Relaxed structures from a DFT study of In on Mo's site in free-standing monolayer 2H-MoSe2

They can include metastable forms and reference structures, such as a clean host or a free molecule. Learned potentials proposed many of the starting structures, and made any amorphous part.

A slab (InMo35Se72, charge -1, net moment 4 μB), relaxed in HSE06:
108
Lattice="19.6876 0 0 -9.8438 17.05 0 0 0 19" pbc="T T F"
Se 9.844 1.896 7.849
Se -0.001 2.102 7.823
Se -1.657 4.847 7.813
Se 1.656 4.846 7.814
Se -3.287 7.603 7.845
Se 0 7.623 7.846
Se 3.287 7.603 7.845
Se 6.564 7.576 7.849
Se 13.123 7.576 7.849
Se -4.903 10.402 7.845
Se -1.633 10.424 7.842
Se 1.633 10.424 7.842
Se 4.903 10.402 7.845
Se -6.475 13.192 7.814
Se -3.242 13.238 7.846
Se 3.243 13.239 7.846
Se 6.476 13.193 7.814
Se 0 13.252 7.842
Se -8.023 15.998 7.822
Se 8.024 16 7.823
Se -4.819 16.061 7.813
Se -1.616 16.095 7.845
Se 1.616 16.095 7.845
Se 4.818 16.061 7.813
Se 3.253 1.878 7.897
Se 6.565 1.893 7.852
Se 13.123 1.893 7.852
Se 16.435 1.878 7.898
Se 4.922 4.739 7.852
Se 8.203 4.736 7.852
Se 11.484 4.736 7.852
Se 14.765 4.739 7.852
Se 9.844 7.577 7.852
Se 8.201 10.417 7.852
Se 11.487 10.417 7.852
Se 9.844 13.293 7.897
In 0.001 0 9.498
Mo 9.844 0 9.5
Mo 4.934 2.848 9.5
Mo 8.206 2.839 9.5
Mo 11.481 2.84 9.5
Mo 14.754 2.849 9.5
Mo -1.65 3.039 9.5
Mo 1.649 3.036 9.5
Mo -3.289 5.726 9.5
Mo 0 5.749 9.5
Mo 3.288 5.726 9.5
Mo 6.562 5.687 9.5
Mo 9.844 5.683 9.5
Mo 13.125 5.687 9.5
Mo -4.922 8.525 9.5
Mo -1.643 8.548 9.5
Mo 1.643 8.548 9.5
Mo 4.922 8.525 9.5
Mo 8.2 8.523 9.5
Mo 11.488 8.523 9.5
Mo -6.529 11.339 9.5
Mo 6.53 11.339 9.5
Mo -3.262 11.353 9.5
Mo 0 11.367 9.5
Mo 3.263 11.353 9.5
Mo 9.844 11.353 9.5
Mo -8.039 14.102 9.5
Mo 8.04 14.103 9.5
Mo -4.865 14.175 9.5
Mo -1.619 14.199 9.5
Mo 1.62 14.199 9.5
Mo 4.866 14.176 9.5
Mo -6.388 16.96 9.5
Mo -3.241 17.034 9.5
Mo 3.241 17.035 9.5
Mo 6.387 16.96 9.5
Se 3.253 1.878 11.102
Se 6.565 1.893 11.148
Se 13.122 1.893 11.148
Se 16.435 1.878 11.102
Se 4.922 4.738 11.148
Se 8.203 4.736 11.148
Se 11.484 4.736 11.148
Se 14.765 4.739 11.148
Se 9.844 7.577 11.148
Se 8.201 10.418 11.148
Se 11.487 10.417 11.148
Se 9.844 13.293 11.103
Se 9.844 1.896 11.151
Se -0.001 2.101 11.176
Se -1.656 4.847 11.187
Se 1.656 4.845 11.186
Se -3.287 7.603 11.155
Se 0 7.623 11.154
Se 3.287 7.603 11.155
Se 6.564 7.576 11.151
Se 13.123 7.576 11.151
Se -4.903 10.402 11.155
Se -1.633 10.424 11.158
Se 1.633 10.424 11.158
Se 4.903 10.402 11.155
Se -6.475 13.193 11.186
Se -3.242 13.238 11.154
Se 3.243 13.239 11.154
Se 6.476 13.193 11.186
Se 0 13.252 11.158
Se -8.024 15.999 11.176
Se 8.025 16 11.176
Se -4.819 16.061 11.187
Se -1.616 16.095 11.155
Se 1.616 16.095 11.155
Se 4.819 16.061 11.187

A slab (InMo35Se72, charge -1), relaxed in HSE06:
108
Lattice="19.6876 0 0 -9.8438 17.05 0 0 0 19" pbc="T T F"
Se 9.848 1.896 7.85
Se -0.001 2.08 7.814
Se -1.654 4.818 7.829
Se 1.663 4.799 7.837
Se -3.283 7.597 7.846
Se 0.003 7.604 7.848
Se 3.284 7.597 7.843
Se 6.565 7.58 7.85
Se 13.125 7.578 7.849
Se -4.905 10.407 7.846
Se -1.635 10.422 7.844
Se 1.633 10.421 7.845
Se 4.904 10.403 7.845
Se -6.497 13.208 7.828
Se -3.256 13.25 7.848
Se 3.25 13.243 7.847
Se 6.492 13.201 7.824
Se -0.002 13.253 7.844
Se -8.041 16.008 7.813
Se 8.025 15.999 7.819
Se -4.855 16.09 7.838
Se -1.622 16.095 7.843
Se 1.618 16.095 7.845
Se 4.835 16.071 7.824
Se 3.302 1.905 7.86
Se 6.579 1.895 7.852
Se 13.122 1.894 7.85
Se 16.426 1.887 7.881
Se 4.931 4.749 7.852
Se 8.208 4.739 7.851
Se 11.486 4.737 7.852
Se 14.764 4.74 7.85
Se 9.845 7.578 7.852
Se 8.201 10.417 7.85
Se 11.487 10.416 7.85
Se 9.848 13.282 7.882
In 0.018 0.009 9.5
Mo 3.408 0.004 9.5
Mo 8.215 2.845 9.5
Mo 11.485 2.841 9.5
Mo 14.757 2.847 9.5
Mo 1.708 2.948 9.5
Mo 4.943 2.854 9.5
Mo -1.652 2.984 9.5
Mo -3.289 5.718 9.5
Mo -0.002 5.723 9.5
Mo 3.291 5.726 9.5
Mo 6.571 5.691 9.5
Mo 9.847 5.685 9.5
Mo 13.126 5.687 9.5
Mo -4.92 8.525 9.5
Mo -1.64 8.54 9.5
Mo 1.644 8.54 9.5
Mo 4.919 8.525 9.5
Mo 8.203 8.526 9.5
Mo 11.488 8.523 9.5
Mo -6.536 11.342 9.5
Mo 6.533 11.338 9.5
Mo -3.267 11.359 9.5
Mo -0.001 11.365 9.5
Mo 3.266 11.355 9.5
Mo 9.844 11.357 9.5
Mo -8.084 14.126 9.5
Mo 8.08 14.102 9.5
Mo -4.887 14.186 9.5
Mo -1.625 14.204 9.5
Mo 1.623 14.2 9.5
Mo 4.878 14.183 9.5
Mo -3.239 17.037 9.5
Mo -0.001 17.047 9.5
Mo 3.242 17.038 9.5
Mo 6.41 16.997 9.5
Se 3.301 1.905 11.14
Se 6.579 1.895 11.148
Se 13.122 1.894 11.15
Se 16.426 1.887 11.118
Se 4.931 4.749 11.148
Se 8.208 4.739 11.15
Se 11.486 4.737 11.149
Se 14.764 4.739 11.15
Se 9.845 7.578 11.149
Se 8.201 10.417 11.15
Se 11.487 10.416 11.15
Se 9.847 13.282 11.118
Se 9.848 1.896 11.15
Se -0.001 2.08 11.187
Se -1.654 4.818 11.172
Se 1.663 4.799 11.163
Se -3.283 7.597 11.155
Se 0.003 7.604 11.152
Se 3.284 7.597 11.158
Se 6.565 7.58 11.15
Se 13.125 7.578 11.151
Se -4.905 10.407 11.154
Se -1.635 10.422 11.156
Se 1.633 10.421 11.156
Se 4.904 10.404 11.156
Se -6.497 13.208 11.172
Se -3.256 13.25 11.152
Se 3.251 13.243 11.153
Se 6.492 13.201 11.176
Se -0.002 13.253 11.156
Se -8.042 16.008 11.187
Se 8.025 15.999 11.18
Se -4.855 16.09 11.163
Se -1.622 16.095 11.158
Se 1.618 16.095 11.156
Se 4.835 16.071 11.175

A slab (InMo35Se72, charge -2, net moment 1 μB), relaxed in r2SCAN+rVV10:
108
Lattice="19.822 0 0 -9.911 17.1663 0 0 0 19" pbc="T T F"
Se 6.62 1.905 7.849
Se 9.92 1.905 7.846
Se 13.226 1.901 7.847
Se 0.015 2.096 7.822
Se 1.675 4.846 7.827
Se 4.96 4.78 7.849
Se 8.265 4.767 7.848
Se 11.573 4.764 7.849
Se 14.879 4.762 7.847
Se -1.656 4.862 7.815
Se 6.609 7.629 7.846
Se 9.916 7.626 7.847
Se 13.222 7.625 7.846
Se -3.303 7.653 7.842
Se 0.005 7.665 7.843
Se 3.307 7.656 7.837
Se -4.94 10.484 7.839
Se -1.647 10.498 7.839
Se 1.643 10.497 7.839
Se 4.936 10.477 7.837
Se 8.253 10.481 7.849
Se 11.572 10.482 7.849
Se -6.568 13.313 7.831
Se -3.287 13.343 7.846
Se -0.003 13.345 7.839
Se 3.277 13.331 7.843
Se 6.555 13.296 7.828
Se -8.122 16.137 7.804
Se 8.103 16.11 7.821
Se -4.898 16.197 7.829
Se -1.636 16.204 7.839
Se 1.633 16.202 7.842
Se 4.872 16.171 7.815
Se 3.316 1.913 7.862
Se 16.568 1.879 7.889
Se 9.913 13.338 7.859
Mo 4.972 2.87 9.502
Mo 8.273 2.859 9.502
Mo 11.573 2.854 9.502
Mo 14.876 2.856 9.502
Mo -1.644 3.033 9.503
Mo 1.725 2.993 9.502
Mo 6.614 5.727 9.502
Mo 9.919 5.719 9.502
Mo 13.227 5.719 9.502
Mo -3.302 5.759 9.502
Mo 0.004 5.772 9.502
Mo 3.309 5.774 9.502
Mo -4.95 8.588 9.502
Mo -1.649 8.605 9.502
Mo 1.657 8.605 9.502
Mo 4.951 8.588 9.502
Mo 8.26 8.576 9.502
Mo 11.572 8.574 9.502
Mo -6.574 11.425 9.502
Mo -3.291 11.437 9.502
Mo -0.002 11.447 9.502
Mo 3.288 11.431 9.502
Mo 6.568 11.415 9.502
Mo 9.912 11.427 9.502
Mo -8.198 14.203 9.501
Mo 8.188 14.181 9.502
Mo -4.93 14.293 9.502
Mo -1.638 14.299 9.502
Mo 1.636 14.294 9.502
Mo 4.914 14.279 9.502
Mo -3.269 17.148 9.502
Mo 3.273 17.148 9.502
Mo 6.464 17.074 9.502
In -9.888 17.156 9.499
Mo -6.483 17.16 9.501
Mo 0 17.161 9.502
Se 3.316 1.913 11.142
Se 16.568 1.879 11.116
Se 9.913 13.338 11.145
Se 6.62 1.905 11.155
Se 9.92 1.905 11.158
Se 13.226 1.901 11.157
Se 0.015 2.095 11.181
Se 1.675 4.846 11.178
Se 4.96 4.78 11.155
Se 8.265 4.767 11.156
Se 11.572 4.764 11.155
Se 14.879 4.763 11.157
Se -1.657 4.863 11.19
Se 6.609 7.629 11.158
Se 9.916 7.626 11.156
Se 13.222 7.625 11.158
Se -3.303 7.653 11.162
Se 0.005 7.665 11.161
Se 3.307 7.656 11.167
Se -4.94 10.484 11.165
Se -1.647 10.498 11.165
Se 1.644 10.497 11.165
Se 4.936 10.477 11.167
Se 8.253 10.481 11.155
Se 11.572 10.482 11.155
Se -6.568 13.314 11.173
Se -3.287 13.343 11.158
Se -0.003 13.345 11.165
Se 3.277 13.331 11.161
Se 6.555 13.296 11.175
Se -8.125 16.138 11.196
Se 8.105 16.111 11.18
Se -4.898 16.198 11.175
Se -1.636 16.204 11.165
Se 1.633 16.202 11.163
Se 4.872 16.171 11.189

A slab (InMo35Se72, charge -2, net moment 3 μB), relaxed in r2SCAN+rVV10:
108
Lattice="19.822 0 0 -9.911 17.1663 0 0 0 19" pbc="T T F"
Se 6.624 1.908 7.846
Se 9.92 1.909 7.843
Se 13.224 1.902 7.848
Se 0.004 2.084 7.813
Se 1.672 4.835 7.828
Se 4.964 4.782 7.846
Se 8.269 4.773 7.844
Se 11.573 4.769 7.848
Se 14.878 4.765 7.847
Se -1.657 4.875 7.798
Se 3.306 7.649 7.834
Se 6.614 7.635 7.843
Se 9.917 7.637 7.847
Se 13.22 7.632 7.844
Se -3.303 7.652 7.839
Se 0.006 7.663 7.84
Se -4.935 10.479 7.839
Se -1.646 10.494 7.835
Se 1.64 10.491 7.835
Se 4.932 10.47 7.839
Se 8.26 10.501 7.846
Se 11.567 10.501 7.845
Se -6.518 13.293 7.797
Se -3.271 13.34 7.84
Se -0.005 13.341 7.835
Se 3.257 13.324 7.84
Se 6.508 13.28 7.803
Se -8.104 16.128 7.812
Se 8.078 16.108 7.825
Se -4.887 16.196 7.827
Se -1.633 16.204 7.834
Se 1.623 16.202 7.84
Se 4.844 16.162 7.803
Se 3.318 1.916 7.857
Se 16.566 1.875 7.898
Se 9.906 13.409 7.896
In 0.02 0.012 9.498
Mo 4.975 2.872 9.498
Mo 8.274 2.866 9.499
Mo 11.571 2.857 9.501
Mo 14.869 2.861 9.502
Mo 1.717 2.977 9.499
Mo -1.645 3.068 9.501
Mo 6.619 5.732 9.498
Mo 9.919 5.726 9.5
Mo 13.226 5.726 9.501
Mo -3.3 5.761 9.501
Mo 0.002 5.773 9.499
Mo 3.31 5.767 9.498
Mo -4.948 8.587 9.5
Mo -1.649 8.603 9.5
Mo 1.657 8.602 9.499
Mo 4.951 8.58 9.499
Mo 8.261 8.591 9.499
Mo 11.572 8.59 9.5
Mo -6.572 11.428 9.499
Mo -3.285 11.436 9.499
Mo -0.004 11.442 9.5
Mo 3.279 11.427 9.5
Mo 6.568 11.417 9.501
Mo 9.913 11.446 9.5
Mo -8.078 14.208 9.499
Mo 8.073 14.199 9.501
Mo -4.911 14.281 9.499
Mo -1.633 14.3 9.499
Mo 1.624 14.292 9.501
Mo 4.889 14.266 9.502
Mo -3.261 17.148 9.498
Mo 3.261 17.145 9.502
Mo 6.422 17.057 9.501
Mo -6.474 17.164 9.498
Mo -0.005 17.163 9.5
Se 3.319 1.916 11.139
Se 16.567 1.875 11.105
Se 9.908 13.408 11.104
Se 6.623 1.908 11.15
Se 9.918 1.909 11.156
Se 13.224 1.902 11.155
Se 0.006 2.083 11.186
Se 1.673 4.835 11.169
Se 4.964 4.781 11.15
Se 8.268 4.773 11.154
Se 11.572 4.769 11.153
Se 14.878 4.766 11.155
Se -1.656 4.875 11.203
Se 3.306 7.648 11.164
Se 6.613 7.634 11.155
Se 9.917 7.637 11.152
Se 13.22 7.632 11.157
Se -3.303 7.653 11.161
Se 0.007 7.663 11.158
Se -4.935 10.48 11.16
Se -1.646 10.494 11.164
Se 1.64 10.49 11.165
Se 4.932 10.469 11.161
Se 8.26 10.5 11.154
Se 11.567 10.501 11.154
Se -6.518 13.294 11.201
Se -3.272 13.34 11.158
Se -0.006 13.341 11.165
Se 3.256 13.324 11.162
Se 6.509 13.28 11.199
Se -8.104 16.129 11.184
Se 8.081 16.109 11.175
Se -4.887 16.197 11.169
Se -1.635 16.205 11.164
Se 1.622 16.202 11.162
Se 4.845 16.162 11.2

A slab (InMo35Se72, charge -2, net moment 1 μB), relaxed in HSE06:
108
Lattice="19.6876 0 0 -9.8438 17.05 0 0 0 19" pbc="T T F"
Se 0.003 2.09 7.828
Se -1.65 4.838 7.816
Se 1.66 4.819 7.83
Se -3.283 7.603 7.847
Se 0.003 7.615 7.848
Se 3.283 7.604 7.843
Se -4.905 10.41 7.844
Se -1.636 10.426 7.844
Se 1.631 10.425 7.844
Se 4.9 10.405 7.843
Se -6.511 13.215 7.83
Se 3.251 13.24 7.848
Se 6.501 13.204 7.83
Se -0.003 13.254 7.844
Se -8.056 16.019 7.809
Se 8.035 16.003 7.826
Se -4.855 16.08 7.829
Se -1.623 16.093 7.844
Se 1.617 16.092 7.847
Se 4.828 16.06 7.816
Se 3.287 1.898 7.873
Se 6.573 1.891 7.855
Se 9.848 1.893 7.851
Se 13.13 1.889 7.853
Se 16.448 1.87 7.899
Se 4.924 4.746 7.855
Se 8.206 4.736 7.853
Se 11.489 4.733 7.854
Se 14.773 4.734 7.853
Se 6.562 7.578 7.852
Se 9.846 7.576 7.853
Se 13.129 7.574 7.851
Se 8.195 10.412 7.855
Se 11.493 10.412 7.855
Se -3.26 13.249 7.85
Se 9.844 13.253 7.872
Mo 8.214 2.841 9.501
Mo 11.489 2.836 9.501
Mo 14.765 2.842 9.501
Mo 4.938 2.85 9.5
Mo -1.641 3.028 9.501
Mo 1.701 2.985 9.501
Mo -3.284 5.725 9.501
Mo -0.002 5.739 9.501
Mo 3.286 5.735 9.501
Mo 6.567 5.688 9.501
Mo 9.847 5.681 9.501
Mo 13.132 5.683 9.501
Mo -4.918 8.529 9.5
Mo -1.64 8.547 9.501
Mo 1.644 8.547 9.501
Mo 4.916 8.529 9.5
Mo 8.201 8.519 9.5
Mo 11.491 8.516 9.5
Mo -6.526 11.344 9.5
Mo 6.52 11.337 9.5
Mo 9.844 11.348 9.5
Mo -3.267 11.357 9.5
Mo -0.003 11.368 9.5
Mo 3.264 11.353 9.5
Mo -8.117 14.099 9.5
Mo 8.111 14.085 9.5
Mo -4.889 14.189 9.5
Mo -1.625 14.201 9.5
Mo 1.622 14.197 9.5
Mo 4.873 14.183 9.5
In -9.818 17.033 9.5
Mo -6.423 17.027 9.5
Mo -3.243 17.03 9.5
Mo -0.002 17.045 9.5
Mo 3.244 17.031 9.5
Mo 6.401 16.956 9.5
Se 3.287 1.898 11.128
Se 6.573 1.891 11.146
Se 9.848 1.893 11.15
Se 13.13 1.889 11.148
Se 16.448 1.87 11.102
Se 4.924 4.746 11.146
Se 8.206 4.736 11.148
Se 11.489 4.733 11.147
Se 14.773 4.734 11.148
Se 6.562 7.578 11.149
Se 9.846 7.576 11.148
Se 13.129 7.575 11.15
Se 8.195 10.412 11.146
Se 11.493 10.412 11.146
Se 9.844 13.253 11.129
Se 0.003 2.089 11.173
Se -1.65 4.838 11.185
Se 1.66 4.819 11.171
Se -3.283 7.603 11.154
Se 0.003 7.615 11.153
Se 3.283 7.604 11.158
Se -4.905 10.41 11.157
Se -1.636 10.426 11.157
Se 1.631 10.425 11.157
Se 4.9 10.405 11.158
Se -6.511 13.215 11.17
Se -3.26 13.249 11.151
Se 3.251 13.24 11.153
Se 6.501 13.204 11.17
Se -0.003 13.254 11.157
Se -8.057 16.019 11.191
Se 8.035 16.003 11.174
Se -4.855 16.08 11.171
Se -1.623 16.093 11.157
Se 1.617 16.092 11.154
Se 4.829 16.06 11.185

A slab (InMo35Se72, charge -2, net moment 3 μB), relaxed in HSE06:
108
Lattice="19.6876 0 0 -9.8438 17.05 0 0 0 19" pbc="T T F"
Se 0 2.08 7.818
Se -1.649 4.85 7.801
Se 1.659 4.803 7.838
Se -3.282 7.603 7.846
Se 0.005 7.613 7.847
Se 3.282 7.596 7.842
Se -4.901 10.406 7.846
Se -1.635 10.423 7.842
Se 1.628 10.419 7.842
Se 4.896 10.397 7.847
Se -6.469 13.197 7.802
Se -3.249 13.248 7.848
Se -0.006 13.25 7.842
Se 3.232 13.232 7.846
Se 6.459 13.186 7.808
Se -8.04 16.008 7.816
Se 4.805 16.05 7.808
Se 8.017 15.994 7.836
Se -4.855 16.085 7.839
Se -1.624 16.094 7.842
Se 1.609 16.091 7.847
Se 3.296 1.903 7.866
Se 6.578 1.894 7.855
Se 9.85 1.896 7.851
Se 13.132 1.889 7.854
Se 16.452 1.863 7.907
Se 4.929 4.749 7.855
Se 8.211 4.74 7.852
Se 11.492 4.736 7.855
Se 14.774 4.735 7.853
Se 6.567 7.582 7.851
Se 9.848 7.583 7.855
Se 13.128 7.579 7.85
Se 8.202 10.427 7.854
Se 11.488 10.426 7.853
Se 9.84 13.315 7.907
In 0.036 0.02 9.498
Mo 3.412 -0.002 9.5
Mo 8.217 2.846 9.5
Mo 11.49 2.837 9.5
Mo 14.764 2.845 9.5
Mo 4.941 2.853 9.5
Mo 1.705 2.956 9.5
Mo -1.638 3.062 9.5
Mo -3.281 5.726 9.5
Mo -0.002 5.737 9.5
Mo 3.287 5.729 9.5
Mo 6.573 5.692 9.5
Mo 9.85 5.686 9.5
Mo 13.133 5.687 9.5
Mo -4.917 8.528 9.5
Mo -1.638 8.546 9.5
Mo 1.645 8.544 9.5
Mo 4.915 8.52 9.5
Mo 8.202 8.531 9.5
Mo 11.492 8.529 9.5
Mo -6.526 11.345 9.501
Mo 3.255 11.349 9.5
Mo 6.521 11.337 9.501
Mo -3.262 11.358 9.5
Mo -0.004 11.364 9.5
Mo 9.846 11.362 9.501
Mo -8.013 14.101 9.5
Mo 8.011 14.097 9.5
Mo -4.876 14.18 9.5
Mo -1.622 14.202 9.5
Mo 1.612 14.194 9.5
Mo 4.85 14.167 9.501
Mo 6.37 16.937 9.5
Mo -3.239 17.032 9.5
Mo -0.007 17.046 9.5
Mo 3.235 17.028 9.501
Se 3.296 1.903 11.133
Se 6.578 1.894 11.145
Se 9.85 1.896 11.15
Se 13.132 1.889 11.147
Se 16.453 1.862 11.093
Se 4.929 4.749 11.145
Se 8.21 4.74 11.149
Se 11.492 4.736 11.146
Se 14.774 4.735 11.147
Se 6.567 7.581 11.149
Se 9.848 7.583 11.146
Se 8.202 10.427 11.147
Se 11.488 10.426 11.148
Se 9.84 13.315 11.094
Se 0.001 2.08 11.182
Se -1.649 4.85 11.199
Se 1.659 4.803 11.161
Se -3.282 7.603 11.154
Se 0.005 7.612 11.152
Se 3.282 7.596 11.158
Se 13.128 7.579 11.15
Se -4.901 10.406 11.154
Se -1.635 10.422 11.158
Se 1.628 10.419 11.158
Se 4.896 10.397 11.154
Se -6.469 13.197 11.199
Se -3.249 13.248 11.153
Se -0.007 13.249 11.158
Se 3.232 13.232 11.155
Se 6.46 13.186 11.193
Se -8.042 16.009 11.182
Se 8.018 15.994 11.164
Se -4.855 16.086 11.161
Se -1.624 16.094 11.158
Se 1.609 16.091 11.154
Se 4.806 16.05 11.193

A slab (InMo35Se72, charge +1, net moment 2 μB), relaxed in rev-vdW-DF2:
108
Lattice="19.8217 0 0 -9.9108 17.1661 0 0 0 19" pbc="T T F"
Se 3.312 1.917 7.84
Se 6.622 1.913 7.825
Se 9.915 1.912 7.822
Se 13.216 1.911 7.824
Se 0.009 2.125 7.789
Se 4.968 4.778 7.826
Se 8.265 4.77 7.826
Se 11.564 4.768 7.827
Se 14.864 4.766 7.824
Se -1.667 4.857 7.801
Se 1.679 4.85 7.806
Se -3.31 7.647 7.824
Se 6.612 7.627 7.823
Se 9.913 7.624 7.826
Se 13.213 7.624 7.821
Se 0.002 7.66 7.826
Se 3.312 7.65 7.82
Se -4.947 10.479 7.822
Se -1.651 10.496 7.821
Se 1.646 10.494 7.821
Se 4.942 10.473 7.82
Se 8.257 10.475 7.825
Se 11.565 10.476 7.824
Se -6.566 13.305 7.81
Se -3.29 13.344 7.827
Se -0.004 13.348 7.821
Se 3.278 13.335 7.825
Se 6.55 13.287 7.805
Se 9.908 13.34 7.838
Se -8.119 16.132 7.793
Se 8.075 16.097 7.788
Se -4.894 16.201 7.809
Se -1.638 16.212 7.822
Se 1.633 16.21 7.824
Se 4.87 16.182 7.8
Se 16.553 1.889 7.852
Mo 6.634 0 9.5
Mo 9.91 0.008 9.5
In 19.796 0.016 9.5
Mo 4.976 2.872 9.501
Mo 8.27 2.863 9.5
Mo 11.565 2.857 9.5
Mo 14.868 2.86 9.5
Mo -1.662 3.014 9.501
Mo 1.716 2.995 9.501
Mo -3.313 5.744 9.5
Mo 6.615 5.727 9.501
Mo 9.914 5.721 9.5
Mo 13.219 5.723 9.5
Mo 0.002 5.758 9.5
Mo 3.32 5.757 9.501
Mo -1.655 8.598 9.5
Mo 1.657 8.597 9.5
Mo 4.96 8.581 9.5
Mo 8.259 8.575 9.5
Mo 11.567 8.573 9.5
Mo 14.859 8.581 9.5
Mo -6.593 11.422 9.5
Mo -3.299 11.438 9.5
Mo -0.003 11.446 9.5
Mo 3.294 11.433 9.5
Mo 6.586 11.413 9.5
Mo 9.912 11.422 9.5
Mo -8.19 14.215 9.5
Mo 8.175 14.184 9.5
Mo -4.938 14.296 9.5
Mo -1.643 14.305 9.5
Mo 1.637 14.301 9.5
Mo 4.925 14.286 9.5
Mo 6.471 17.099 9.498
Mo -6.494 17.152 9.501
Mo 3.28 17.164 9.5
Se 16.552 1.887 11.146
Se 3.312 1.917 11.162
Se 6.622 1.913 11.176
Se 9.915 1.912 11.179
Se 13.216 1.911 11.176
Se 0.009 2.125 11.212
Se 4.969 4.778 11.176
Se 8.266 4.77 11.175
Se 11.565 4.768 11.173
Se 14.864 4.765 11.176
Se -1.667 4.858 11.2
Se 1.679 4.85 11.195
Se -3.311 7.647 11.176
Se 6.613 7.627 11.178
Se 9.913 7.624 11.175
Se 13.213 7.624 11.179
Se 0.002 7.66 11.175
Se 3.312 7.651 11.181
Se -4.947 10.479 11.178
Se -1.651 10.496 11.179
Se 1.646 10.495 11.179
Se 4.942 10.474 11.181
Se 8.257 10.475 11.175
Se 11.565 10.476 11.176
Se -6.566 13.305 11.191
Se -3.289 13.344 11.173
Se -0.004 13.348 11.179
Se 3.279 13.335 11.175
Se 6.55 13.288 11.194
Se 9.907 13.34 11.162
Se -8.119 16.132 11.208
Se 8.076 16.097 11.21
Se -4.893 16.2 11.192
Se -1.637 16.212 11.178
Se 1.634 16.21 11.176
Se 4.872 16.182 11.198

A slab (InMo35Se72, net moment 3 μB), relaxed in rev-vdW-DF2:
108
Lattice="19.8217 0 0 -9.9108 17.1661 0 0 0 19" pbc="T T F"
Se 3.299 1.904 7.849
Se 6.615 1.91 7.828
Se 9.911 1.91 7.826
Se 13.207 1.91 7.827
Se 16.524 1.904 7.849
Se 0 2.102 7.79
Se -1.671 4.844 7.807
Se 1.671 4.844 7.807
Se 4.962 4.774 7.828
Se 8.261 4.769 7.829
Se 11.561 4.769 7.829
Se 14.86 4.774 7.827
Se -3.309 7.647 7.824
Se 3.309 7.647 7.823
Se 6.61 7.628 7.826
Se 9.911 7.627 7.829
Se 13.212 7.628 7.826
Se 0 7.656 7.827
Se -4.942 10.477 7.823
Se -1.647 10.493 7.823
Se 1.647 10.493 7.823
Se 4.942 10.476 7.823
Se 8.258 10.482 7.827
Se 11.564 10.482 7.827
Se -6.551 13.297 7.807
Se -3.281 13.338 7.827
Se 0 13.346 7.823
Se 3.281 13.338 7.827
Se 6.552 13.297 7.807
Se 9.911 13.357 7.848
Se -8.09 16.115 7.79
Se 8.091 16.115 7.79
Se -4.88 16.191 7.807
Se -1.633 16.208 7.823
Se 1.633 16.208 7.823
Se 4.88 16.191 7.806
In 0 -0.001 9.499
Mo 9.911 0.002 9.501
Mo 4.968 2.868 9.501
Mo 8.264 2.861 9.501
Mo 11.558 2.861 9.501
Mo 14.853 2.868 9.501
Mo -1.688 2.993 9.501
Mo 1.688 2.992 9.501
Mo 6.61 5.726 9.501
Mo 9.911 5.722 9.501
Mo 13.212 5.726 9.501
Mo -3.314 5.753 9.501
Mo 0 5.756 9.501
Mo 3.314 5.753 9.501
Mo -1.655 8.596 9.502
Mo 1.655 8.596 9.501
Mo 4.957 8.582 9.501
Mo 8.257 8.579 9.501
Mo 11.565 8.579 9.501
Mo 14.864 8.582 9.501
Mo -6.585 11.419 9.501
Mo -3.293 11.434 9.501
Mo 0 11.444 9.501
Mo 3.294 11.434 9.501
Mo 6.586 11.419 9.501
Mo 9.911 11.429 9.501
Mo -8.163 14.207 9.5
Mo 8.164 14.208 9.5
Mo -4.926 14.288 9.501
Mo -1.638 14.301 9.501
Mo 1.639 14.301 9.501
Mo 4.926 14.288 9.501
Mo -6.475 17.132 9.501
Mo 6.475 17.131 9.5
Mo -3.271 17.159 9.501
Mo 3.272 17.16 9.501
Se 3.298 1.904 11.153
Se 6.615 1.91 11.175
Se 9.911 1.91 11.177
Se 13.207 1.91 11.175
Se 16.524 1.904 11.152
Se 0 2.1 11.21
Se -1.671 4.843 11.195
Se 1.671 4.843 11.195
Se 4.962 4.773 11.175
Se 8.261 4.769 11.174
Se 11.561 4.769 11.174
Se 14.86 4.773 11.175
Se -3.309 7.647 11.179
Se 3.309 7.647 11.179
Se 6.61 7.628 11.177
Se 9.911 7.627 11.174
Se 13.212 7.628 11.177
Se 0 7.655 11.175
Se -4.942 10.477 11.179
Se -1.647 10.493 11.18
Se 1.647 10.493 11.18
Se 4.943 10.477 11.179
Se 8.258 10.482 11.175
Se 11.564 10.482 11.175
Se -6.551 13.297 11.195
Se -3.281 13.338 11.175
Se 0 13.346 11.18
Se 3.281 13.338 11.175
Se 6.552 13.297 11.194
Se 9.911 13.357 11.152
Se -8.091 16.115 11.21
Se 8.091 16.116 11.209
Se -4.881 16.191 11.195
Se -1.633 16.208 11.179
Se 1.634 16.208 11.179
Se 4.881 16.191 11.195
